Monoclinic Hg2Al3GaSe4Te4 from first principles

Hg2Al3GaSe4Te4 was derived from HgGa2Se2Te2 (C2; itself a constructed crystal) by replacing 75% of the Ga by Al in an ordered pattern.

The geometry is from HSE06 (VASP, 450 eV cutoff) under symmetry constraints. Values from r2SCAN (VASP) and the machine-learned potential PET-OMAD-S follow a separate relaxation.

Computing times, on virtual CPUs of a shared Intel Xeon server
Method | k-points | One run
HSE06 (VASP) | 2×2×2 | 3.9 min on 8 CPUs
r2SCAN (VASP) | 4×4×3 | 3.8 min on 4 CPUs
r2SCANh (VASP) | 2×2×2 | 2.5 min on 12 CPUs
PET-OMAD-S | n/a | under 1 s on 1 CPU
One run is the wall time to compute the 14-atom cell from scratch, at fixed geometry with those k-points, plus any analysis of its bands, orbitals and charges, which differs between methods. Semilocal runs correct the energies, forces and stresses of HSE06 (VASP) for a coarse k-mesh, and a single run's time leaves them out.

Spin-orbit coupling is left out of the properties listed below, though the crystal holds Hg and Te. The HSE06 k-mesh is coarse, which can put its gap about 0.05 eV off.

data_Hg2Al3GaSe4Te4
_symmetry_space_group_name_H-M 'C2'
_symmetry_Int_Tables_number 5
_cell_length_a 8.746
_cell_length_b 11.258
_cell_length_c 8.403
_cell_angle_alpha 90
_cell_angle_beta 91.06
_cell_angle_gamma 90
loop_
_atom_site_label
_atom_site_fract_x
_atom_site_fract_y
_atom_site_fract_z
Al1 0 0.9857 0.5
Ga1 0 0.4885 0
Al2 0.2495 0.2578 0.2497
Se1 0.0077 0.3592 0.2324
Se2 0.4898 0.361 0.2678
Te1 0.232 0.1342 0.5131
Te2 0.2326 0.6366 0.0163
Hg1 0 0.0027 0
Hg2 0 0.4993 0.5

Property | Method and value
Band gap (eV) | HSE06 gives 1.63, r2SCAN gives 1.17
Formation energy (eV/atom) | HSE06 gives −0.624, r2SCAN gives −0.601, PET-OMAD-S gives −0.463
Volume per atom (Å³) | HSE06 gives 29.54, r2SCAN gives 29.59, PET-OMAD-S gives 28.46
Bulk modulus (GPa) | PET-OMAD-S gives 32
Harmonic-mean electron mass (m_e) | r2SCAN gives 0.165

In HSE06 the gap is direct in this ordered cell; the valence edge is mainly Te p and Se p.

At 0 K, PET-OMAD-S finds no imaginary vibration at the zone centre.